Relaxed surfaces of CoFeP2 (P21/m)

Miller indices refer to the conventional cell with roughly a = 5.1 Å, b = 3.2 Å, c = 5.6 Å, beta = 90.2°. A slab's termination, or an adsorbate's site, needn't be the most stable one. Unless it was free, the lattice is the bulk crystal's, which may come from another functional.

A (011) slab (8 Co, 8 Fe and 16 P atoms), relaxed in r2SCAN:
32
Lattice="4.9861 0 0 -0.0124 6.4405 0 0 0 24.3297" pbc="T T F"
P 3.397 0.633 7.215
P 4.059 3.838 7.197
Co 0.006 1.977 8.093
Fe 2.518 5.156 8.077
Co 4.938 5.734 8.241
Fe 2.569 2.49 8.31
P 1.593 0.609 8.752
P 0.939 3.856 8.822
P 4.033 2.43 9.942
P 3.454 5.651 9.922
Fe 2.504 3.827 10.643
Co 4.983 0.577 10.709
Fe 2.487 1.098 10.812
Co 0.018 4.239 10.895
P 1.003 2.41 11.689
P 1.588 5.626 11.664
P 3.971 0.824 12.64
P 3.374 4.048 12.666
Co 4.944 5.435 13.435
Fe 2.487 2.135 13.518
Co 4.977 2.657 13.621
Fe 2.458 5.847 13.687
P 0.941 0.804 14.388
P 1.508 4.023 14.407
P 4.023 5.818 15.508
P 3.381 2.625 15.578
Fe 2.404 0.743 16.02
Co 0.023 3.94 16.089
Co 4.968 1.256 16.237
Fe 2.444 4.518 16.253
P 1.576 2.601 17.115
P 0.903 5.836 17.132

A (10-1) slab (6 Co, 6 Fe and 12 P atoms), relaxed in r2SCAN:
24
Lattice="3.2136 0 0 0 7.4761 0 0 0 24.4318" pbc="T T F"
P 0.803 4.534 7.113
P 0.803 1.302 7.577
Fe 2.41 2.969 7.727
Co 0.803 6.646 7.919
Co 2.41 0.896 9.264
Fe 0.803 4.537 9.277
P 2.41 6.145 9.338
P 2.41 3.065 9.886
P 0.803 1.112 10.796
P 0.803 5.516 11.325
Co 0.803 3.301 11.467
Fe 2.41 7.062 11.458
Fe 0.803 1.255 12.974
Co 2.41 5.016 12.965
P 2.41 2.802 13.107
P 2.41 7.206 13.635
P 0.803 5.253 14.546
P 0.803 2.173 15.094
Fe 2.41 3.78 15.154
Co 0.803 7.422 15.168
Co 2.41 1.672 16.513
Fe 0.803 5.348 16.705
P 2.41 7.016 16.855
P 2.41 3.784 17.319

A (001) slab (12 Co, 12 Fe and 24 P atoms), relaxed in r2SCAN:
48
Lattice="4.9861 0 0 0 6.4271 0 0 0 30.0366" pbc="T T F"
P 0.96 0.796 7.115
P 1.555 4.009 7.092
Co 4.949 2.62 7.949
Co 4.949 5.399 7.949
Fe 2.365 2.137 8.244
Fe 2.365 5.883 8.244
P 3.429 4.01 8.536
P 3.992 0.796 8.868
P 0.933 2.42 9.866
P 0.933 5.599 9.866
Fe 2.478 0.796 10.54
Fe 2.474 4.01 10.491
Co 4.978 0.796 11.054
Co 0.023 4.01 11.132
P 3.417 2.419 11.741
P 3.416 5.6 11.744
P 1.582 0.796 12.606
P 1.555 4.009 12.625
Co 4.965 2.386 13.348
Co 4.963 5.633 13.356
Fe 2.476 2.422 13.856
Fe 2.473 5.597 13.851
P 3.989 0.799 14.555
P 4.004 4.007 14.553
P 0.976 2.4 15.427
P 0.961 5.619 15.429
Fe 2.489 0.777 16.125
Fe 2.492 4.029 16.13
Co 0 0.813 16.634
Co 0.003 3.993 16.626
P 3.383 2.403 17.376
P 3.41 5.616 17.357
P 1.548 0.78 18.24
P 1.549 4.026 18.237
Co 4.942 5.616 18.85
Co 4.974 2.403 18.927
Fe 2.487 2.403 19.441
Fe 2.492 5.616 19.49
P 4.032 0.778 20.115
P 4.033 4.027 20.115
P 0.973 2.403 21.114
P 1.537 5.616 21.446
Fe 2.6 1.062 21.737
Fe 2.6 3.743 21.737
Co 0.016 0.579 22.032
Co 0.016 4.227 22.033
P 4.005 2.403 22.867
P 3.41 5.616 22.89

A (101) slab (6 Co, 6 Fe and 12 P atoms), relaxed in r2SCAN:
24
Lattice="3.2136 0 0 0 7.4925 0 0 0 24.4878" pbc="T T F"
P 0.803 6.777 7.155
P 0.803 2.426 7.595
Co 2.41 0.783 7.81
Fe 0.803 4.606 7.857
Fe 2.41 2.888 9.252
P 2.41 5.07 9.259
Co 0.803 6.661 9.346
P 2.41 0.746 9.977
P 0.803 2.589 10.79
P 0.803 5.733 11.401
Fe 0.803 0.435 11.513
Co 2.41 4.172 11.475
Co 0.803 2.481 13.013
Fe 2.41 6.217 12.975
P 2.41 0.92 13.087
P 2.41 4.064 13.698
P 0.803 5.906 14.511
Co 2.41 7.484 15.142
P 0.803 1.583 15.229
Fe 0.803 3.765 15.236
Fe 2.41 2.046 16.631
Co 0.803 5.869 16.678
P 2.41 4.227 16.892
P 2.41 7.369 17.333
